Relaxed point defects in InGaO3 (P63/mmc)

Each is one defect in a periodic cell, named by the atoms that it adds and removes. Nearby atoms may have rearranged, and its site needn't be the most stable one. Unless it was free, the lattice is the bulk crystal's, which may come from another functional.

One Ga vacancy (Ga17In18O54, net moment 1 μB), relaxed in r2SCAN:
89
Lattice="-9.9626 0 0 4.9813 -8.6278 0 0 0 12.0454" pbc="T T T"
In -1.654 -2.876 0.013
In 1.654 -2.876 0.013
In -3.223 -5.692 0.26
In 3.223 -5.692 0.26
O -1.533 -6.768 1.009
O 1.533 -6.768 1.009
O 0 -3.861 1.04
O -6.611 -3.667 1.017
O -3.352 -3.667 1.017
O -8.344 -0.954 1.039
O -4.981 -0.99 1.014
O -1.619 -0.954 1.039
O -4.981 -7.603 1.883
O -3.178 -5.653 2.647
O 3.178 -5.653 2.647
O -4.981 -8.492 2.875
O -1.632 -8.613 2.975
O 1.632 -8.613 2.975
Ga -1.667 -6.671 2.987
Ga 1.667 -6.671 2.987
Ga -6.636 -3.848 2.992
Ga -3.327 -3.848 2.992
Ga 0 -3.831 2.997
O -8.305 -2.859 2.991
O -1.657 -2.859 2.991
Ga -8.202 -0.974 2.983
Ga -4.981 -0.966 2.972
Ga -1.761 -0.974 2.983
O 0 -5.734 3.073
O -4.981 -2.869 3.079
O -8.333 -0.935 4.914
O -1.63 -0.935 4.914
O -1.698 -6.708 4.95
O 1.698 -6.708 4.95
O -6.668 -3.853 4.953
O -3.295 -3.853 4.953
O 0 -3.801 4.97
O -4.981 -0.928 4.959
O -4.981 -6.694 5.093
In -4.981 -2.878 5.934
In -4.981 -8.57 6.017
In -1.668 -8.612 6.011
In 1.668 -8.612 6.011
In -6.609 -5.76 6.038
In -3.353 -5.76 6.038
In 0 -5.748 5.955
In -8.299 -2.872 6.017
In -1.663 -2.872 6.017
O -3.299 -7.702 7.13
O 0 -7.653 7.074
O 3.299 -7.702 7.13
O -1.655 -4.81 7.068
O 1.655 -4.81 7.068
O -4.981 -4.709 7.117
O -6.616 -1.91 7.069
O -3.346 -1.91 7.069
O 0 -1.868 7.056
Ga 0 -7.664 9.016
O -6.627 -5.743 9.043
O -3.336 -5.743 9.043
Ga -1.669 -4.791 9.025
Ga 1.669 -4.791 9.025
O -1.658 -2.881 8.982
O 1.658 -2.881 8.982
Ga -6.653 -1.913 9.018
Ga -3.31 -1.913 9.018
Ga 0 -1.933 8.986
O -1.681 -8.614 9.069
O 1.681 -8.614 9.069
Ga -3.32 -7.646 9.072
Ga 3.32 -7.646 9.072
O 0 -5.736 9.086
Ga -4.981 -4.821 9.069
O -4.981 -8.625 9.17
O -4.981 -2.918 9.203
O 0 -7.703 10.941
O 0 -1.998 10.944
O -1.699 -4.779 10.996
O 1.699 -4.779 10.996
O -6.696 -1.887 10.956
O -3.267 -1.887 10.956
O -3.36 -7.574 11.105
O 3.36 -7.574 11.105
O -4.981 -4.994 11.221
In 0 -0.09 11.846
In 0 -5.756 11.921
In -4.981 -2.869 11.913
In -6.634 -0.007 12.035
In -3.329 -0.007 12.035
